Relaxed structures: LaOBr on BiOI

In the stack, the two sheets are strained by up to about 3% to share a cell.

The stack (Bi10Br10I10La10O20), relaxed in r2SCAN+rVV10:
60
Lattice="8.9795 0 0 0 8.9795 0 0 0 29.5407" pbc="T T F"
I 4.49 0 7.015
I 0.898 1.796 7.016
I 6.285 3.592 7.016
I 2.694 5.388 7.016
I 8.082 7.184 7.016
Bi 7.184 0.898 8.866
Bi 3.593 2.694 8.867
Bi 0 4.49 8.866
Bi 5.387 6.285 8.866
Bi 1.795 8.083 8.867
O 0 0 10.079
O 2.695 0.897 10.082
O 5.386 1.794 10.08
O 8.081 2.693 10.076
O 1.797 3.59 10.078
O 4.488 4.49 10.078
O 7.183 5.39 10.075
O 0.901 6.286 10.077
O 3.592 7.185 10.082
O 6.284 8.083 10.081
Bi 4.491 0 11.288
Bi 0.896 1.798 11.292
Bi 6.288 3.592 11.294
Bi 2.693 5.387 11.291
Bi 8.081 7.182 11.293
I 7.184 0.907 13.144
I 8.973 4.486 13.104
I 5.401 6.284 13.143
I 3.587 2.699 13.154
I 1.793 8.073 13.158
Br 2.103 1.073 16.792
Br 5.703 2.867 16.785
Br 0.317 4.663 16.836
Br 3.891 6.456 16.801
Br 7.493 8.237 16.793
La 4.8 0.17 18.431
La 8.392 1.965 18.432
La 3.004 3.762 18.431
La 6.596 5.558 18.431
La 1.21 7.354 18.432
O 0.311 0.171 19.679
O 6.594 1.068 19.676
O 3.902 1.966 19.677
O 1.208 2.862 19.68
O 7.493 3.761 19.678
O 4.8 4.66 19.677
O 2.107 5.558 19.681
O 8.391 6.456 19.681
O 5.697 7.353 19.678
O 3.006 8.253 19.678
La 2.105 1.068 20.925
La 5.697 2.865 20.924
La 0.308 4.66 20.924
La 3.903 6.455 20.926
La 7.494 8.251 20.923
Br 4.8 0.17 22.558
Br 8.391 1.966 22.558
Br 3.003 3.759 22.557
Br 6.595 5.558 22.558
Br 1.209 7.355 22.559
